Relaxed structures from a DFT study of the fcc Cu(111) / 12 S atoms per nm² / fcc Cu(111) junction

They can include metastable forms and reference structures, such as a clean host or a free molecule. Learned potentials proposed many of the starting structures, and made any amorphous part.

The stack (115 Cu and 8 S atoms), relaxed in r2SCAN under constraints:
123
Lattice="8.7585 0 0 -4.3793 7.5851 0 0 0 36" pbc="T T F"
Cu 2.92 0 6.5
Cu 7.299 0 6.5
Cu 0.73 1.264 6.5
Cu 5.109 1.264 6.5
Cu -1.46 2.528 6.5
Cu 2.92 2.528 6.5
Cu 0.73 3.793 6.5
Cu 5.109 3.793 6.5
Cu -1.46 5.057 6.5
Cu 2.92 5.057 6.5
Cu -3.649 6.321 6.5
Cu 0.73 6.321 6.5
Cu 1.46 0 8.564
Cu 5.839 0 8.564
Cu -0.73 1.264 8.564
Cu 3.649 1.264 8.564
Cu 1.46 2.528 8.564
Cu 5.839 2.528 8.564
Cu -0.73 3.793 8.564
Cu 3.649 3.793 8.564
Cu -2.92 5.057 8.564
Cu 1.46 5.057 8.564
Cu -0.73 6.321 8.564
Cu 3.649 6.321 8.564
Cu 0.01 0.001 10.619
Cu 2.194 1.259 10.633
Cu 6.582 1.27 10.638
Cu 0.013 2.529 10.621
Cu 4.391 2.529 10.606
Cu -2.174 3.792 10.616
Cu 2.198 3.792 10.612
Cu 0.013 5.055 10.645
Cu 4.39 5.056 10.634
Cu -2.177 6.317 10.611
Cu 2.199 6.325 10.608
Cu 0.011 7.583 10.615
Cu 7.318 0.002 12.684
Cu 0.735 1.268 12.706
Cu 5.122 1.263 12.683
Cu -1.42 2.546 12.706
Cu 2.942 2.525 12.667
Cu 0.759 3.785 12.714
Cu 5.147 3.781 12.678
Cu -1.452 5.054 12.696
Cu 2.916 5.059 12.674
Cu -3.614 6.331 12.685
Cu 0.76 6.324 12.703
Cu -1.44 7.575 12.687
Cu 3.712 1.269 14.721
Cu 5.877 2.544 14.732
Cu 3.688 3.775 14.657
Cu -0.759 6.332 14.715
Cu 3.664 6.332 14.678
Cu 1.475 7.547 14.744
Cu 1.444 0.006 14.761
Cu -0.703 1.273 14.774
Cu 1.474 2.542 14.764
Cu -0.719 3.793 14.784
Cu 1.521 5.027 14.803
Cu -2.896 5.054 14.762
S 0.024 5.14 16.542
S 2.306 1.262 16.552
S 6.417 1.278 16.605
S 4.362 5.125 16.586
Cu 0.013 7.472 16.842
Cu 2.808 3.467 16.917
Cu 3.542 7.242 16.95
Cu -0.047 4.285 18.714
Cu 5.699 1.756 18.782
Cu 5.086 5.61 18.788
Cu 2.094 1.263 18.891
S 0.011 0.147 19.11
S 2.097 3.73 19.136
S 4.211 0.095 19.173
S 6.51 3.863 19.177
Cu 1.435 0.025 21.026
Cu 5.794 0.064 20.974
Cu 7.945 1.311 20.989
Cu 3.59 1.366 21.018
Cu 1.376 2.553 21.009
Cu 3.596 3.881 20.982
Cu 1.4 5.126 20.969
Cu -0.766 6.346 21.003
Cu 3.599 6.371 20.962
Cu 5.777 2.587 21.082
Cu -0.772 3.839 21.055
Cu 5.787 5.115 21.083
Cu 7.221 0.053 23.041
Cu 2.865 5.132 23.04
Cu 0.683 6.364 23.048
Cu 2.852 0.051 23.058
Cu 0.672 1.33 23.055
Cu 5.045 1.318 23.073
Cu 2.866 2.58 23.058
Cu 7.252 2.566 23.078
Cu 0.673 3.848 23.062
Cu 5.023 3.847 23.081
Cu -1.508 5.126 23.081
Cu 5.047 6.377 23.076
Cu 4.311 0.056 25.123
Cu 8.69 0.056 25.123
Cu 2.122 1.32 25.123
Cu 6.501 1.32 25.123
Cu -0.068 2.584 25.123
Cu 4.311 2.584 25.123
Cu 2.122 3.848 25.123
Cu 6.501 3.848 25.123
Cu -0.068 5.112 25.123
Cu 4.311 5.112 25.123
Cu -2.258 6.376 25.123
Cu 2.122 6.376 25.123
Cu 1.392 0.056 27.188
Cu 5.771 0.056 27.188
Cu 3.581 1.32 27.188
Cu 7.961 1.32 27.188
Cu 1.392 2.584 27.188
Cu 5.771 2.584 27.188
Cu -0.798 3.848 27.188
Cu 3.581 3.848 27.188
Cu 1.392 5.112 27.188
Cu 5.771 5.112 27.188
Cu -0.798 6.376 27.188
Cu 3.581 6.376 27.188

The stack (114 Cu and 8 S atoms), relaxed in r2SCAN under constraints:
122
Lattice="8.7585 0 0 -4.3793 7.5851 0 0 0 36" pbc="T T F"
Cu 2.92 0 6.5
Cu 7.299 0 6.5
Cu 0.73 1.264 6.5
Cu 5.109 1.264 6.5
Cu -1.46 2.528 6.5
Cu 2.92 2.528 6.5
Cu 0.73 3.793 6.5
Cu 5.109 3.793 6.5
Cu -1.46 5.057 6.5
Cu 2.92 5.057 6.5
Cu -3.649 6.321 6.5
Cu 0.73 6.321 6.5
Cu 1.46 0 8.564
Cu 5.839 0 8.564
Cu -0.73 1.264 8.564
Cu 3.649 1.264 8.564
Cu 1.46 2.528 8.564
Cu 5.839 2.528 8.564
Cu -0.73 3.793 8.564
Cu 3.649 3.793 8.564
Cu -2.92 5.057 8.564
Cu 1.46 5.057 8.564
Cu -0.73 6.321 8.564
Cu 3.649 6.321 8.564
Cu 0.012 0.006 10.607
Cu 4.391 0.006 10.607
Cu 2.199 1.271 10.637
Cu 6.578 1.271 10.637
Cu 0.006 2.534 10.616
Cu 4.385 2.534 10.616
Cu -2.182 3.794 10.62
Cu 2.197 3.794 10.62
Cu 0.005 5.057 10.633
Cu 4.385 5.057 10.633
Cu -2.178 6.323 10.606
Cu 2.201 6.323 10.606
Cu 0.725 1.281 12.685
Cu 5.104 1.281 12.685
Cu -1.441 2.54 12.71
Cu 2.938 2.54 12.71
Cu 0.752 3.792 12.695
Cu 5.131 3.792 12.694
Cu -1.46 5.067 12.694
Cu 2.919 5.067 12.694
Cu -3.629 6.327 12.668
Cu 0.75 6.327 12.668
Cu -1.426 7.583 12.674
Cu 2.953 7.583 12.674
Cu -0.729 3.785 14.729
Cu 3.65 3.785 14.728
Cu -0.723 6.359 14.741
Cu 3.657 6.359 14.741
Cu -2.902 7.573 14.654
Cu 1.477 7.573 14.654
Cu -0.704 1.264 14.793
Cu 3.675 1.264 14.794
Cu 1.448 2.57 14.755
Cu 5.827 2.57 14.755
Cu -2.865 5.067 14.762
Cu 1.514 5.067 14.763
S 2.087 1.274 16.506
S 6.467 1.274 16.506
S 0.018 5.031 16.491
S 4.398 5.031 16.491
Cu -3.712 7.139 16.916
Cu 0.667 7.14 16.916
Cu 2.784 1.581 18.687
Cu 7.158 1.577 18.689
Cu 0.036 4.433 18.692
Cu 4.415 4.437 18.693
S -2.162 3.747 19.047
S 2.218 3.749 19.047
S -0.101 7.494 19.091
S 4.278 7.492 19.091
Cu -0.75 6.167 20.841
Cu 3.629 6.167 20.841
Cu -2.903 7.489 20.833
Cu 1.477 7.489 20.833
Cu 1.456 2.403 20.878
Cu 5.835 2.403 20.878
Cu -0.732 3.668 20.937
Cu 3.647 3.668 20.937
Cu 1.43 4.952 20.9
Cu 5.81 4.952 20.9
Cu 3.652 1.173 20.958
Cu 8.031 1.173 20.958
Cu 0.729 1.165 22.947
Cu 5.108 1.164 22.947
Cu 0.704 3.679 22.949
Cu 5.084 3.679 22.949
Cu -1.473 4.967 22.946
Cu 2.906 4.966 22.946
Cu 0.715 6.21 22.919
Cu 5.094 6.21 22.92
Cu -1.494 7.461 22.932
Cu 2.885 7.46 22.932
Cu 2.906 2.409 22.968
Cu 7.286 2.409 22.968
Cu 2.162 1.157 25.003
Cu 6.541 1.157 25.003
Cu -0.028 2.421 25.003
Cu 4.351 2.421 25.003
Cu 2.162 3.685 25.003
Cu 6.541 3.685 25.003
Cu -0.028 4.949 25.003
Cu 4.351 4.949 25.003
Cu -2.218 6.213 25.003
Cu 2.162 6.213 25.003
Cu -0.028 7.478 25.003
Cu 4.351 7.478 25.003
Cu 3.621 1.157 27.067
Cu 8.001 1.157 27.067
Cu 1.432 2.421 27.067
Cu 5.811 2.421 27.067
Cu -0.758 3.685 27.067
Cu 3.621 3.685 27.067
Cu 1.432 4.949 27.067
Cu 5.811 4.949 27.067
Cu -0.758 6.213 27.067
Cu 3.621 6.213 27.067
Cu -2.947 7.478 27.067
Cu 1.432 7.478 27.067

The stack (128 Cu and 8 S atoms), relaxed in r2SCAN under constraints:
136
Lattice="8.7585 0 0 -4.3793 7.5851 0 0 0 36" pbc="T T F"
Cu 2.92 0 6.5
Cu 7.299 0 6.5
Cu 0.73 1.264 6.5
Cu 5.109 1.264 6.5
Cu -1.46 2.528 6.5
Cu 2.92 2.528 6.5
Cu 0.73 3.793 6.5
Cu 5.109 3.793 6.5
Cu -1.46 5.057 6.5
Cu 2.92 5.057 6.5
Cu -3.649 6.321 6.5
Cu 0.73 6.321 6.5
Cu 1.46 0 8.564
Cu 5.839 0 8.564
Cu -0.73 1.264 8.564
Cu 3.649 1.264 8.564
Cu 1.46 2.528 8.564
Cu 5.839 2.528 8.564
Cu -0.73 3.793 8.564
Cu 3.649 3.793 8.564
Cu -2.92 5.057 8.564
Cu 1.46 5.057 8.564
Cu -0.73 6.321 8.564
Cu 3.649 6.321 8.564
Cu 2.199 1.262 10.612
Cu 6.574 1.265 10.608
Cu 0.008 2.525 10.62
Cu 4.387 2.526 10.625
Cu -2.186 3.793 10.634
Cu 2.193 3.785 10.641
Cu 0.012 5.053 10.615
Cu 4.39 5.054 10.611
Cu -2.176 6.322 10.616
Cu 2.199 6.314 10.606
Cu -4.367 7.584 10.634
Cu 0.012 7.583 10.643
Cu 2.925 0.006 12.695
Cu 0.765 1.265 12.695
Cu 5.135 1.263 12.71
Cu -1.449 2.528 12.677
Cu 2.936 2.516 12.702
Cu 0.726 3.786 12.708
Cu 5.114 3.791 12.705
Cu 2.94 5.047 12.677
Cu -1.435 5.056 12.68
Cu -3.617 6.311 12.685
Cu 0.765 6.306 12.689
Cu 2.913 7.58 12.659
Cu -0.73 1.265 14.653
Cu 3.645 1.285 14.747
Cu -2.885 5.075 14.742
Cu -0.698 6.302 14.688
Cu 3.666 6.303 14.667
Cu 1.438 2.517 14.769
Cu 5.864 2.501 14.756
Cu -0.714 3.785 14.784
Cu 3.692 3.799 14.752
Cu 1.466 5.051 14.754
Cu -2.884 7.566 14.799
Cu 1.493 7.554 14.799
S 8.663 0.008 16.582
S 4.352 0.097 16.608
S 2.247 3.694 16.628
S 6.37 3.861 16.695
Cu -0.952 2.113 16.922
Cu 4.344 2.529 16.901
Cu 2.744 5.878 16.902
Cu -1.702 6.124 16.916
Cu 5.076 0.51 18.838
Cu 2.04 2.909 18.857
Cu -1.508 4.296 18.914
Cu 4.311 6.812 18.863
S -0.147 2.511 19.119
S 2.113 6.375 19.141
S -2.236 6.439 19.212
S 4.282 2.606 19.277
Cu 2.934 0.143 21.044
Cu 7.302 0.14 21.015
Cu 0.728 1.376 21.025
Cu 0.723 3.939 21.029
Cu 2.913 5.174 21.037
Cu 5.122 1.387 21.144
Cu -1.472 2.672 21.073
Cu 2.879 2.653 21.15
Cu 5.124 3.935 21.055
Cu -3.671 6.437 21.147
Cu 0.712 6.459 21.075
Cu -1.452 5.197 21.164
Cu 5.841 0.131 23.134
Cu 1.455 0.151 23.118
Cu -0.745 1.373 23.101
Cu 1.441 2.654 23.127
Cu 5.851 2.667 23.135
Cu -0.734 3.924 23.143
Cu 3.641 3.943 23.124
Cu 1.443 5.168 23.108
Cu 3.637 6.448 23.129
Cu -0.718 6.466 23.142
Cu 3.637 1.386 23.157
Cu -2.936 5.177 23.163
Cu 0.002 0.129 25.197
Cu 4.387 0.133 25.214
Cu 2.189 1.395 25.211
Cu 6.574 1.394 25.205
Cu -0.001 2.651 25.183
Cu 4.386 2.665 25.187
Cu -2.185 3.923 25.215
Cu 2.189 3.92 25.199
Cu 0.004 5.187 25.207
Cu 4.378 5.188 25.214
Cu 2.189 6.445 25.182
Cu -2.184 6.458 25.188
Cu 2.929 0.129 27.258
Cu 7.309 0.129 27.258
Cu 0.74 1.393 27.258
Cu 5.119 1.393 27.258
Cu -1.45 2.657 27.258
Cu 2.929 2.657 27.258
Cu 0.74 3.921 27.258
Cu 5.119 3.921 27.258
Cu -1.45 5.186 27.258
Cu 2.929 5.186 27.258
Cu -3.64 6.45 27.258
Cu 0.74 6.45 27.258
Cu 1.47 0.129 29.322
Cu 5.849 0.129 29.322
Cu -0.72 1.393 29.322
Cu 3.659 1.393 29.322
Cu 1.47 2.657 29.322
Cu 5.849 2.657 29.322
Cu -0.72 3.921 29.322
Cu 3.659 3.921 29.322
Cu -2.91 5.186 29.322
Cu 1.47 5.186 29.322
Cu -0.72 6.45 29.322
Cu 3.659 6.45 29.322

The stack (126 Cu and 8 S atoms), relaxed in r2SCAN under constraints:
134
Lattice="8.7585 0 0 -4.3793 7.5851 0 0 0 36" pbc="T T F"
Cu 2.92 0 6.5
Cu 7.299 0 6.5
Cu 0.73 1.264 6.5
Cu 5.109 1.264 6.5
Cu -1.46 2.528 6.5
Cu 2.92 2.528 6.5
Cu 0.73 3.793 6.5
Cu 5.109 3.793 6.5
Cu -1.46 5.057 6.5
Cu 2.92 5.057 6.5
Cu -3.649 6.321 6.5
Cu 0.73 6.321 6.5
Cu 1.46 0 8.564
Cu 5.839 0 8.564
Cu -0.73 1.264 8.564
Cu 3.649 1.264 8.564
Cu 1.46 2.528 8.564
Cu 5.839 2.528 8.564
Cu -0.73 3.793 8.564
Cu 3.649 3.793 8.564
Cu -2.92 5.057 8.564
Cu 1.46 5.057 8.564
Cu -0.73 6.321 8.564
Cu 3.649 6.321 8.564
Cu 0.008 0.002 10.634
Cu 4.386 0.001 10.632
Cu 2.193 1.267 10.61
Cu 6.576 1.267 10.617
Cu 0.003 2.533 10.617
Cu 4.383 2.529 10.607
Cu -2.186 3.787 10.638
Cu 2.188 3.797 10.641
Cu 0.003 5.054 10.615
Cu 4.381 5.054 10.616
Cu -2.184 6.319 10.603
Cu 2.198 6.321 10.606
Cu 2.915 0.003 12.666
Cu 7.306 0.002 12.678
Cu 0.741 1.283 12.688
Cu 5.124 1.284 12.683
Cu -1.436 2.514 12.71
Cu 2.936 2.522 12.68
Cu 0.726 3.796 12.711
Cu 5.113 3.787 12.69
Cu -1.454 5.057 12.682
Cu 2.926 5.069 12.701
Cu -3.632 6.307 12.68
Cu 0.756 6.299 12.671
Cu 1.472 0.015 14.71
Cu 3.647 1.273 14.732
Cu 1.457 2.515 14.749
Cu 3.695 3.782 14.714
Cu -0.735 6.314 14.671
Cu 3.622 6.319 14.733
Cu 1.467 7.577 14.687
Cu 8.02 1.264 14.787
Cu 5.863 2.504 14.764
Cu -0.709 3.79 14.767
Cu -2.935 5.091 14.75
Cu 1.439 5.055 14.812
S 0.026 7.575 16.547
S 2.295 3.723 16.564
S 6.513 3.858 16.575
S -4.276 7.49 16.585
Cu 2.197 1.235 16.88
Cu 4.244 5.106 16.863
Cu 6.662 0.403 16.979
Cu -0.646 5.419 16.95
Cu 1.511 3.329 18.74
Cu 5.868 3.299 18.751
S 6.657 1.207 19.138
S 0.058 4.999 19.102
S 2.269 1.216 19.182
S 4.436 4.998 19.151
Cu -0.703 3.642 20.82
Cu 3.672 3.63 20.84
Cu -0.647 1.13 20.896
Cu 3.738 1.126 20.913
Cu -2.831 4.931 20.899
Cu 1.544 4.941 20.891
Cu -0.673 6.209 20.909
Cu 3.697 6.215 20.928
Cu -2.876 7.435 20.882
Cu 1.508 7.449 20.869
Cu 1.482 2.411 20.994
Cu 5.866 2.403 20.999
Cu -1.416 4.924 22.94
Cu 2.961 4.922 22.944
Cu 0.798 6.208 22.945
Cu -1.401 7.444 22.946
Cu 2.978 7.451 22.948
Cu 0.77 1.126 22.971
Cu 5.151 1.127 22.977
Cu -1.384 2.42 22.957
Cu 2.99 2.415 22.966
Cu 0.776 3.669 22.959
Cu 5.155 3.666 22.966
Cu 5.175 6.203 22.954
Cu 2.237 1.133 25.01
Cu 6.617 1.136 25.01
Cu 0.046 2.401 25.037
Cu 4.425 2.4 25.04
Cu 2.232 3.666 25.031
Cu 6.613 3.666 25.03
Cu 0.04 4.932 25.006
Cu 4.418 4.931 25.01
Cu -2.146 6.192 25.027
Cu 2.233 6.193 25.026
Cu 0.043 7.453 25.031
Cu 4.423 7.454 25.032
Cu 3.682 1.136 27.079
Cu 8.061 1.136 27.079
Cu 1.492 2.4 27.079
Cu 5.871 2.4 27.079
Cu -0.697 3.664 27.079
Cu 3.682 3.664 27.079
Cu 1.492 4.929 27.079
Cu 5.871 4.929 27.079
Cu -0.697 6.193 27.079
Cu 3.682 6.193 27.079
Cu -2.887 7.457 27.079
Cu 1.492 7.457 27.079
Cu 0.762 1.136 29.144
Cu 5.142 1.136 29.144
Cu 2.952 2.4 29.144
Cu 7.331 2.4 29.144
Cu 0.762 3.664 29.144
Cu 5.142 3.664 29.144
Cu -1.427 4.929 29.144
Cu 2.952 4.929 29.144
Cu 0.762 6.193 29.144
Cu 5.142 6.193 29.144
Cu -1.427 7.457 29.144
Cu 2.952 7.457 29.144

The stack (126 Cu and 8 S atoms), relaxed in r2SCAN under constraints:
134
Lattice="8.7585 0 0 -4.3793 7.5851 0 0 0 36" pbc="T T F"
Cu 2.92 0 6.5
Cu 7.299 0 6.5
Cu 0.73 1.264 6.5
Cu 5.109 1.264 6.5
Cu -1.46 2.528 6.5
Cu 2.92 2.528 6.5
Cu 0.73 3.793 6.5
Cu 5.109 3.793 6.5
Cu -1.46 5.057 6.5
Cu 2.92 5.057 6.5
Cu -3.649 6.321 6.5
Cu 0.73 6.321 6.5
Cu 1.46 0 8.564
Cu 5.839 0 8.564
Cu -0.73 1.264 8.564
Cu 3.649 1.264 8.564
Cu 1.46 2.528 8.564
Cu 5.839 2.528 8.564
Cu -0.73 3.793 8.564
Cu 3.649 3.793 8.564
Cu -2.92 5.057 8.564
Cu 1.46 5.057 8.564
Cu -0.73 6.321 8.564
Cu 3.649 6.321 8.564
Cu 4.382 0.008 10.632
Cu 2.195 1.267 10.609
Cu 6.577 1.264 10.616
Cu 0.006 2.523 10.613
Cu 4.389 2.532 10.614
Cu -2.18 3.79 10.641
Cu 2.195 3.796 10.63
Cu 0.003 5.058 10.603
Cu 4.391 5.057 10.613
Cu -2.184 6.318 10.617
Cu 2.198 6.325 10.609
Cu -4.375 7.579 10.641
Cu 2.908 0 12.682
Cu 7.291 0.007 12.703
Cu 0.744 1.253 12.689
Cu 5.133 1.279 12.689
Cu -1.438 2.521 12.704
Cu 2.943 2.527 12.672
Cu 0.712 3.791 12.668
Cu 5.11 3.801 12.696
Cu -1.442 5.055 12.702
Cu 2.951 5.076 12.673
Cu -3.628 6.314 12.71
Cu 0.744 6.324 12.656
Cu 1.476 5.063 14.644
Cu 3.658 1.286 14.702
Cu 1.48 2.509 14.663
Cu 5.821 2.523 14.736
Cu -0.701 6.296 14.698
Cu 5.847 0.002 14.778
Cu 8.01 1.293 14.759
Cu -0.692 3.778 14.816
Cu 3.662 3.8 14.757
Cu 5.815 5.081 14.762
Cu 3.635 6.331 14.752
Cu -2.864 7.576 14.809
S 0.001 0.021 16.54
S 6.511 3.764 16.541
S 4.19 0.059 16.552
S 2.121 3.849 16.567
Cu 0.602 2.171 16.921
Cu -1.619 5.9 16.941
Cu 1.163 5.914 16.898
Cu 6.452 2.969 18.725
Cu 2.979 4.301 18.742
Cu 4.288 6.784 18.712
S 2.058 6.339 19.038
S -0.139 2.439 19.101
S 4.264 2.486 19.137
S -2.311 6.234 19.119
Cu 7.886 1.109 20.844
Cu 3.513 1.14 20.895
Cu 1.318 2.43 20.905
Cu -0.877 3.696 20.896
Cu 1.329 4.931 20.873
Cu 5.705 4.905 20.854
Cu -0.866 6.216 20.915
Cu 1.32 7.44 20.938
Cu -3.063 7.495 20.899
Cu 5.706 2.376 20.988
Cu 3.52 3.647 21.021
Cu 3.531 6.16 20.973
Cu 2.046 1.146 22.945
Cu -0.14 4.934 22.94
Cu 6.444 1.123 22.965
Cu -0.154 2.402 22.965
Cu 4.243 2.384 23.025
Cu 2.037 3.668 22.977
Cu 6.429 3.678 22.968
Cu 4.258 4.927 22.992
Cu -2.339 6.198 22.97
Cu 2.053 6.179 22.995
Cu -0.14 7.459 22.957
Cu 4.24 7.468 22.958
Cu 0.594 1.145 25.03
Cu 4.98 1.131 25.044
Cu 2.782 2.401 25.042
Cu 7.164 2.403 25.035
Cu 0.588 3.667 25.031
Cu 4.979 3.665 25.05
Cu -1.592 4.939 25.031
Cu 2.786 4.929 25.047
Cu 0.595 6.192 25.033
Cu 4.978 6.202 25.041
Cu -1.593 7.462 25.027
Cu 2.788 7.455 25.04
Cu 3.521 1.14 27.093
Cu 7.9 1.14 27.093
Cu 1.331 2.404 27.093
Cu 5.71 2.404 27.093
Cu -0.859 3.668 27.093
Cu 3.521 3.668 27.093
Cu 1.331 4.933 27.093
Cu 5.71 4.933 27.093
Cu -0.859 6.197 27.093
Cu 3.521 6.197 27.093
Cu -3.048 7.461 27.093
Cu 1.331 7.461 27.093
Cu 2.061 1.14 29.157
Cu 6.44 1.14 29.157
Cu -0.129 2.404 29.157
Cu 4.251 2.404 29.157
Cu 2.061 3.668 29.157
Cu 6.44 3.668 29.157
Cu -0.129 4.933 29.157
Cu 4.251 4.933 29.157
Cu -2.318 6.197 29.157
Cu 2.061 6.197 29.157
Cu -0.129 7.461 29.157
Cu 4.251 7.461 29.157

One of the parted halves (63 Cu and 4 S atoms), relaxed in r2SCAN with the first 24 atoms held:
67
Lattice="8.7585 0 0 -4.3793 7.5851 0 0 0 36" pbc="T T F"
Cu 3.521 1.14 27.093
Cu 7.9 1.14 27.093
Cu 1.331 2.404 27.093
Cu 5.71 2.404 27.093
Cu -0.859 3.668 27.093
Cu 3.521 3.668 27.093
Cu 1.331 4.933 27.093
Cu 5.71 4.933 27.093
Cu -0.859 6.197 27.093
Cu 3.521 6.197 27.093
Cu -3.048 7.461 27.093
Cu 1.331 7.461 27.093
Cu 2.061 1.14 29.157
Cu 6.44 1.14 29.157
Cu -0.129 2.404 29.157
Cu 4.251 2.404 29.157
Cu 2.061 3.668 29.157
Cu 6.44 3.668 29.157
Cu -0.129 4.933 29.157
Cu 4.251 4.933 29.157
Cu -2.318 6.197 29.157
Cu 2.061 6.197 29.157
Cu -0.129 7.461 29.157
Cu 4.251 7.461 29.157
Cu 7.209 2.459 18.929
Cu 4.769 4.903 18.891
S 2.628 5.172 18.949
Cu 2.84 7.448 18.915
S -1.794 4.748 19.03
S 5.189 1.134 19.105
S 0.402 1.185 19.051
Cu 3.512 1.139 20.818
Cu 1.32 2.406 20.832
Cu -0.892 6.194 20.829
Cu -3.059 7.468 20.839
Cu 3.5 3.664 20.863
Cu 1.325 4.925 20.872
Cu 1.295 7.419 20.939
Cu 7.871 1.137 21.021
Cu 5.678 2.436 20.952
Cu -0.841 3.68 20.966
Cu 3.546 6.177 20.954
Cu 5.725 4.932 21.062
Cu 2.059 1.146 22.908
Cu 4.215 2.419 22.947
Cu 2.029 3.655 22.922
Cu -0.126 4.954 22.94
Cu -0.163 7.453 22.935
Cu 6.428 1.135 23.002
Cu -0.139 2.419 22.991
Cu 6.428 3.639 23.023
Cu 4.237 4.919 23.001
Cu -2.334 6.234 22.975
Cu 2.04 6.207 22.971
Cu 4.24 7.437 22.987
Cu 0.604 1.138 25.015
Cu 4.962 1.142 25.015
Cu 2.774 2.407 25.023
Cu 0.594 3.678 25.037
Cu -1.589 4.941 25.02
Cu 2.773 4.927 25.019
Cu 0.588 6.205 25.036
Cu -1.597 7.472 25.032
Cu 7.168 2.399 25.066
Cu 4.968 3.661 25.057
Cu 4.976 6.192 25.056
Cu 2.784 7.456 25.056

One of the parted halves (64 Cu and 4 S atoms), relaxed in r2SCAN with the first 24 atoms held:
68
Lattice="8.7585 0 0 -4.3793 7.5851 0 0 0 36" pbc="T T F"
Cu 2.92 0 6.5
Cu 7.299 0 6.5
Cu 0.73 1.264 6.5
Cu 5.109 1.264 6.5
Cu -1.46 2.528 6.5
Cu 2.92 2.528 6.5
Cu 0.73 3.793 6.5
Cu 5.109 3.793 6.5
Cu -1.46 5.057 6.5
Cu 2.92 5.057 6.5
Cu -3.649 6.321 6.5
Cu 0.73 6.321 6.5
Cu 1.46 0 8.564
Cu 5.839 0 8.564
Cu -0.73 1.264 8.564
Cu 3.649 1.264 8.564
Cu 1.46 2.528 8.564
Cu 5.839 2.528 8.564
Cu -0.73 3.793 8.564
Cu 3.649 3.793 8.564
Cu -2.92 5.057 8.564
Cu 1.46 5.057 8.564
Cu -0.73 6.321 8.564
Cu 3.649 6.321 8.564
Cu 8.751 0.001 10.621
Cu 2.201 1.261 10.625
Cu 6.57 1.258 10.621
Cu 0.01 2.532 10.612
Cu 4.381 2.524 10.62
Cu -2.182 3.797 10.591
Cu 2.202 3.793 10.62
Cu 0.006 5.059 10.629
Cu 4.374 5.064 10.629
Cu -2.19 6.33 10.625
Cu 2.189 6.319 10.625
Cu -0.006 7.578 10.633
Cu -1.445 2.53 12.647
Cu 5.13 3.794 12.645
Cu 5.117 1.247 12.678
Cu 0.757 1.258 12.655
Cu 2.936 2.517 12.699
Cu 0.754 3.796 12.683
Cu -1.455 5.069 12.669
Cu 2.917 5.069 12.714
Cu -3.648 6.345 12.69
Cu 0.744 6.327 12.711
Cu 2.916 7.567 12.724
Cu 2.926 0.007 12.757
Cu -0.678 1.252 14.637
Cu 1.483 2.524 14.734
Cu 5.862 2.53 14.669
Cu -0.775 3.796 14.672
Cu 3.621 3.792 14.681
Cu 5.812 5.055 14.682
Cu -0.712 6.341 14.742
Cu 1.487 0.01 14.833
Cu 5.869 0.019 14.828
Cu 3.682 1.291 14.802
Cu 1.451 5.062 14.801
Cu 3.651 6.308 14.807
S 0.528 1.427 16.726
S 4.934 1.391 16.799
Cu 7.09 1.598 16.786
Cu 4.948 3.535 16.773
Cu 0.459 3.568 16.794
Cu -1.811 5.559 16.816
S 0.358 5.698 16.829
S 4.764 5.662 16.807

One of the parted halves (62 Cu and 4 S atoms), relaxed in r2SCAN with the first 24 atoms held:
66
Lattice="8.7585 0 0 -4.3793 7.5851 0 0 0 36" pbc="T T F"
Cu 3.521 1.14 27.093
Cu 7.9 1.14 27.093
Cu 1.331 2.404 27.093
Cu 5.71 2.404 27.093
Cu -0.859 3.668 27.093
Cu 3.521 3.668 27.093
Cu 1.331 4.933 27.093
Cu 5.71 4.933 27.093
Cu -0.859 6.197 27.093
Cu 3.521 6.197 27.093
Cu -3.048 7.461 27.093
Cu 1.331 7.461 27.093
Cu 2.061 1.14 29.157
Cu 6.44 1.14 29.157
Cu -0.129 2.404 29.157
Cu 4.251 2.404 29.157
Cu 2.061 3.668 29.157
Cu 6.44 3.668 29.157
Cu -0.129 4.933 29.157
Cu 4.251 4.933 29.157
Cu -2.318 6.197 29.157
Cu 2.061 6.197 29.157
Cu -0.129 7.461 29.157
Cu 4.251 7.461 29.157
Cu 2.615 6.259 18.925
Cu 4.947 1.203 18.965
S 0.46 6.46 18.961
S 2.901 2.343 19.191
S 6.995 2.334 19.194
S 4.804 6.207 19.18
Cu 1.306 2.415 20.841
Cu -0.88 3.669 20.835
Cu 1.311 4.938 20.838
Cu 7.902 1.107 20.868
Cu 3.508 3.714 20.875
Cu 5.713 4.919 20.857
Cu -0.862 6.178 20.86
Cu -3.067 7.488 20.86
Cu 3.481 1.094 20.988
Cu 5.65 2.432 21.003
Cu 1.343 7.453 20.955
Cu 3.526 6.181 21.102
Cu -0.134 2.409 22.92
Cu 2.032 3.688 22.927
Cu -0.155 4.916 22.914
Cu -2.323 6.206 22.915
Cu 2.018 1.134 22.965
Cu 6.421 1.123 22.987
Cu 4.231 2.407 22.998
Cu 6.424 3.691 22.967
Cu 4.246 4.891 23.008
Cu 2.038 6.189 23.01
Cu -0.156 7.462 22.984
Cu 4.233 7.497 23.005
Cu 0.59 1.153 25.047
Cu 2.773 2.409 25.02
Cu 7.169 2.407 25.014
Cu 0.589 3.673 25.019
Cu -1.595 4.94 25.025
Cu 2.782 4.924 25.049
Cu 0.582 6.189 25.028
Cu 4.981 6.198 25.021
Cu -1.606 7.463 25.039
Cu 4.969 1.136 25.053
Cu 4.982 3.662 25.061
Cu 2.783 7.458 25.062
